Relaxed surfaces of Ge2Ta2O7 (Cmc21)

Miller indices refer to the conventional cell with roughly a = 3.9 Å, b = 26.6 Å, c = 5.8 Å. A slab's termination, or an adsorbate's site, needn't be the most stable one. Unless it was free, the lattice is the bulk crystal's, which may come from another functional.

A (110) slab (20 Ge, 70 O and 20 Ta atoms), relaxed in r2SCAN with the first 42 atoms held:
110
Lattice="5.7117 0 0 0 13.2575 0 0 0 35.3433" pbc="T T F"
Ta 0.375 0.559 14.024
O 2.257 1.585 14.177
O 5.006 2.052 14.246
Ta 3.405 3.333 14.437
O 1.856 4.4 14.595
O 4.492 4.873 14.666
Ge 3.743 6.559 14.917
O 0.387 8.25 15.168
Ge 5.705 10.374 15.484
O 3.709 10.626 15.521
O 0.853 0.335 15.963
Ge 2.849 0.587 16
O 3.243 2.711 16.316
Ge 0.887 4.402 16.568
O 1.637 6.088 16.819
O 4.712 6.561 16.889
Ta 0.549 7.628 17.048
O 2.15 8.909 17.238
O 5.112 9.376 17.308
Ta 3.231 10.402 17.46
O 1.927 11.682 17.651
O 4.783 11.963 17.693
Ta 0.375 13.242 17.883
O 2.257 1.011 18.036
O 5.006 1.478 18.105
Ta 3.405 2.759 18.296
O 1.856 3.826 18.454
O 4.492 4.299 18.525
Ge 3.743 5.985 18.776
O 0.387 7.676 19.027
Ge 5.705 9.8 19.343
O 3.709 10.052 19.38
O 0.853 13.019 19.822
Ge 2.849 0.013 19.859
O 3.243 2.137 20.175
Ge 0.887 3.828 20.427
O 1.637 5.514 20.678
O 4.712 5.987 20.748
Ta 0.549 7.054 20.907
O 2.15 8.335 21.097
O 5.112 8.802 21.167
Ta 3.231 9.828 21.319
O 5.671 9.355 7.546
Ge 5.43 11.19 7.672
O 3.54 11.585 7.789
Ge 3.378 6.702 7.969
O 3.378 4.861 8.772
O 1.814 7.391 8.887
O 4.65 7.353 9.235
Ta 0.408 8.547 9.19
O 1.796 10.215 9.533
Ta 2.998 11.572 9.548
O 4.874 10.556 9.648
O 1.88 13.178 9.704
O 1.915 2.676 10.033
O 4.921 2.682 10.102
O 4.903 13.147 10.088
Ta 0.522 1.222 10.257
Ta 3.388 3.827 10.256
O 0.372 8.601 11.228
Ge 5.515 11.444 11.157
O 3.251 5.332 11.421
Ge 3.344 7.174 11.598
O 3.563 11.377 11.625
O 0.814 1.083 12.101
Ge 3.026 1.187 12.412
O 3.251 3.072 12.479
Ge 0.984 5.063 12.939
O 1.651 6.752 13.079
O 4.658 7.075 13.088
Ta 0.445 8.395 13.068
O 2.089 9.529 13.336
O 5 9.909 13.469
Ta 3.213 11.004 13.524
O 1.901 12.315 13.771
O 4.753 12.581 13.815
O 1.897 11.064 21.528
O 4.757 11.33 21.572
Ta 0.357 12.64 21.819
O 2.144 0.479 21.875
O 4.945 0.859 22.008
Ta 3.301 1.992 22.275
O 1.802 3.312 22.255
O 4.507 3.636 22.264
Ge 3.84 5.324 22.404
O 0.396 7.316 22.865
Ge 0.17 9.2 22.932
O 3.669 9.304 23.242
Ge 0.488 3.213 23.746
O 0.707 12.268 23.719
O 0.395 5.055 23.922
O 3.228 1.786 24.115
Ge 2.659 12.2 24.186
Ta 0.532 6.56 25.088
Ta 3.378 9.166 25.086
O 2.066 7.706 25.241
O 4.771 7.711 25.31
O 2.047 10.497 25.255
O 4.736 10.466 25.64
O 2.018 13.088 25.695
O 4.652 0.172 25.81
Ta 0.142 12.073 25.796
O 1.794 3.034 26.108
Ta 3.264 1.84 26.153
O 4.67 2.996 26.457
O 0.522 5.526 26.572
Ge 0.522 3.685 27.374
O 0.684 12.06 27.555
Ge 2.574 12.455 27.672
O 2.815 1.032 27.797

A (130) slab (20 Ge, 70 O and 20 Ta atoms), relaxed in r2SCAN with the first 44 atoms held:
110
Lattice="5.7117 0 0 0 14.3598 0 0 0 35.266" pbc="T T F"
O 4.783 0.925 14.128
O 0.387 10.797 14.261
Ge 0.887 6.714 14.576
Ta 0.375 2.106 14.655
O 2.257 3.053 15.078
Ge 5.705 12.758 15.137
O 3.709 12.99 15.24
O 5.006 3.484 15.27
O 1.637 8.27 15.27
O 4.712 8.707 15.465
Ta 3.405 4.667 15.798
Ta 0.549 9.693 15.905
O 1.856 5.653 16.238
O 4.492 6.089 16.433
O 2.15 10.875 16.433
O 0.853 1.37 16.463
Ge 2.849 1.602 16.567
O 5.112 11.306 16.625
Ta 3.231 12.254 17.048
Ge 3.743 7.646 17.128
O 3.243 3.563 17.442
O 1.927 13.435 17.575
O 4.783 13.695 17.691
O 0.387 9.207 17.824
Ge 0.887 5.124 18.138
Ta 0.375 0.516 18.218
O 2.257 1.463 18.641
Ge 5.705 11.168 18.699
O 5.006 1.894 18.833
O 1.637 6.68 18.833
O 3.709 11.4 18.803
O 4.712 7.117 19.028
Ta 3.405 3.077 19.361
Ta 0.549 8.103 19.468
O 1.856 4.063 19.801
O 4.492 4.499 19.996
O 2.15 9.285 19.996
O 0.853 14.139 20.026
Ge 2.849 0.012 20.129
O 5.112 9.716 20.188
Ta 3.231 10.664 20.611
Ge 3.743 6.056 20.69
O 3.243 1.973 21.005
O 1.927 11.845 21.138
Ge 0.453 11.712 6.523
O 0.661 13.486 6.923
O 0.334 11.428 8.302
Ta 0.535 13.308 8.837
O 4.797 0.063 9.135
O 2.157 14.144 9.252
O 0.838 4.737 9.463
Ge 2.688 5.06 9.525
Ta 3.362 1.126 10.116
O 1.91 2.273 10.295
O 4.74 2.518 10.322
O 2.892 6.784 10.447
O 0.435 12.42 10.757
Ta 0.425 3.673 10.937
Ge 1.084 7.898 11.182
O 2.306 4.55 11.504
O 3.532 0.317 11.741
O 4.993 5.042 11.698
O 1.601 9.686 11.7
Ge 0.526 13.958 11.985
O 4.63 10.216 12.064
Ta 3.507 6.212 12.204
Ta 0.495 11.072 12.264
O 1.805 7.16 12.768
O 4.465 7.692 12.846
O 1.997 12.652 12.826
O 0.861 2.931 12.867
Ge 2.836 3.211 13
O 5.094 12.894 13.065
Ge 3.685 9.274 13.525
Ta 3.253 13.9 13.547
O 3.207 5.115 13.86
O 1.925 0.671 14.099
O 4.781 12.099 21.167
O 0.351 7.655 21.406
Ge 0.829 3.495 21.741
Ta 0.397 13.23 21.719
O 2.238 14.235 22.201
Ge 5.692 9.559 22.266
O 4.853 0.118 22.44
O 1.609 5.078 22.42
O 3.717 9.838 22.399
O 4.661 5.61 22.498
Ta 3.35 1.698 23.002
Ta 0.651 6.558 23.062
O 1.775 2.553 23.202
Ge 3.382 13.172 23.281
O 0.676 12.453 23.525
O 4.457 3.084 23.566
O 2.138 7.728 23.568
O 5.162 8.22 23.762
Ge 3.94 4.872 24.084
Ta 3.281 9.096 24.329
O 3.291 0.35 24.509
O 0.036 5.985 24.819
O 1.884 10.252 24.944
O 4.766 10.497 24.971
Ta 0.506 11.644 25.15
Ge 5.543 7.709 25.741
O 3.694 8.033 25.803
O 5.012 12.986 26.014
O 1.942 12.707 26.131
Ta 3.391 13.822 26.429
O 3.19 1.342 26.964
O 3.517 13.643 28.343
Ge 3.309 1.057 28.743

A (010) slab (8 Ge, 28 O and 8 Ta atoms), relaxed in r2SCAN with the first 24 atoms held:
44
Lattice="3.9015 0 0 0 5.7117 0 0 0 43.0176" pbc="T T F"
O 0 1.927 14.81
O 0 4.783 15.094
Ta 0 0.375 16.388
O 1.951 0.853 16.452
Ge 1.951 2.849 16.706
O 0 2.257 17.425
O 0 5.006 17.897
O 1.951 3.243 18.854
Ta 0 3.405 19.192
O 0 1.856 20.272
Ge 1.951 0.887 20.563
O 0 4.492 20.75
O 1.951 1.637 22.268
Ge 0 3.743 22.454
O 1.951 4.712 22.746
Ta 1.951 0.549 23.825
O 0 0.387 24.163
O 1.951 2.15 25.12
O 1.951 5.112 25.592
Ge 0 5.705 26.311
Ta 1.951 3.231 26.63
O 0 3.709 26.566
O 1.951 1.927 27.923
O 1.951 4.783 28.208
Ge 0 5.452 8.1
O 0 1.361 9.008
O 0 4.637 9.683
Ta 0 0.587 10.756
O 1.951 0.476 11.114
O 0 2.173 11.993
O 0 5.121 12.476
Ge 1.951 0.015 13.191
Ta 0 3.244 13.524
O 1.951 3.717 13.454
Ta 1.951 0.388 29.494
O 0 0.861 29.563
Ge 0 2.871 29.827
O 1.951 2.266 30.542
O 1.951 5.028 31.024
O 0 3.332 31.903
Ta 1.951 3.443 32.262
O 1.951 1.781 33.334
O 1.951 4.217 34.01
Ge 1.951 2.596 34.918

A (130) slab (20 Ge, 70 O and 20 Ta atoms), relaxed in r2SCAN with the first 44 atoms held:
110
Lattice="5.7117 0 0 0 14.3598 0 0 0 32.598" pbc="T T F"
Ta 0.549 9.693 12.79
O 1.856 5.653 13.123
O 0.853 1.37 13.347
O 4.492 6.089 13.318
O 2.15 10.875 13.317
Ge 2.849 1.602 13.451
O 5.112 11.306 13.51
Ta 3.231 12.254 13.932
Ge 3.743 7.646 14.012
O 3.243 3.563 14.326
O 1.927 13.435 14.46
O 4.783 13.695 14.576
O 0.387 9.207 14.709
Ge 0.887 5.124 15.023
Ta 0.375 0.516 15.103
O 2.257 1.463 15.525
Ge 5.705 11.168 15.584
O 5.006 1.894 15.718
O 1.637 6.68 15.718
O 3.709 11.4 15.688
O 4.712 7.117 15.913
Ta 3.405 3.077 16.246
Ta 0.549 8.103 16.352
O 1.856 4.063 16.685
O 4.492 4.499 16.88
O 2.15 9.285 16.88
O 0.853 14.139 16.91
Ge 2.849 0.012 17.014
O 5.112 9.716 17.072
Ta 3.231 10.664 17.495
Ge 3.743 6.056 17.575
O 3.243 1.973 17.889
O 1.927 11.845 18.022
O 4.783 12.105 18.138
O 0.387 7.617 18.272
Ge 0.887 3.534 18.586
Ta 0.375 13.286 18.665
Ge 5.705 9.578 19.147
O 2.257 14.233 19.088
O 5.006 0.304 19.281
O 1.637 5.09 19.28
O 3.709 9.81 19.251
O 4.712 5.527 19.475
Ta 3.405 1.487 19.808
O 0.368 2.97 6.889
Ge 4.864 14.012 7.103
O 0.151 12.592 7.671
O 2.302 4.942 8.001
Ge 0.635 8.19 8.009
Ta 0.626 4.076 8.197
O 4.941 5.351 8.281
O 3.743 14.274 8.525
O 1.373 9.82 8.607
O 4.446 10.448 8.776
Ta 3.37 6.155 9.108
O 1.809 7.27 9.144
Ta 0.321 11.379 9.116
O 4.396 7.825 9.161
O 0.646 3.051 9.813
O 2.07 12.318 9.772
Ge 3.42 9.389 9.866
Ge 3.147 2.282 10.117
O 5.032 12.782 10.192
Ta 3.249 13.606 10.252
O 2.035 0.81 10.63
O 3.35 5.403 10.807
O 4.634 1.169 10.953
O 0.35 10.755 11.166
Ta 0.39 2.18 11.526
O 2.392 3.011 11.845
Ge 0.757 6.745 11.801
Ge 0.021 12.652 12.037
O 5.098 3.571 12.212
O 1.694 8.245 12.213
O 3.633 13.077 12.175
O 4.808 8.494 12.572
Ta 3.435 4.682 12.666
Ta 0.579 6.498 19.932
O 1.952 2.686 20.026
O 4.55 2.934 20.385
O 2.242 7.608 20.386
O 0.777 12.463 20.423
Ge 2.877 12.887 20.561
Ge 3.613 4.434 20.797
O 5.248 8.169 20.753
Ta 3.246 8.999 21.072
O 3.206 0.424 21.432
O 1.779 10.011 21.644
O 0.494 5.777 21.791
O 4.891 10.37 21.968
Ta 0.393 11.933 22.346
O 2.177 12.758 22.406
Ge 0.291 8.897 22.481
Ge 0.564 1.791 22.732
O 3.502 8.129 22.784
O 4.926 13.222 22.826
O 1.54 3.355 23.437
O 4.664 3.91 23.454
Ta 0.515 5.025 23.49
Ta 3.177 14.161 23.482
O 1.59 0.732 23.822
O 4.229 1.36 23.991
O 0.887 11.265 24.073
O 2.085 5.829 24.317
Ta 3.482 7.104 24.401
Ge 3.491 2.989 24.589
O 5.158 6.238 24.597
O 3.007 12.948 24.927
Ge 2.008 11.528 25.495
O 3.224 8.21 25.709
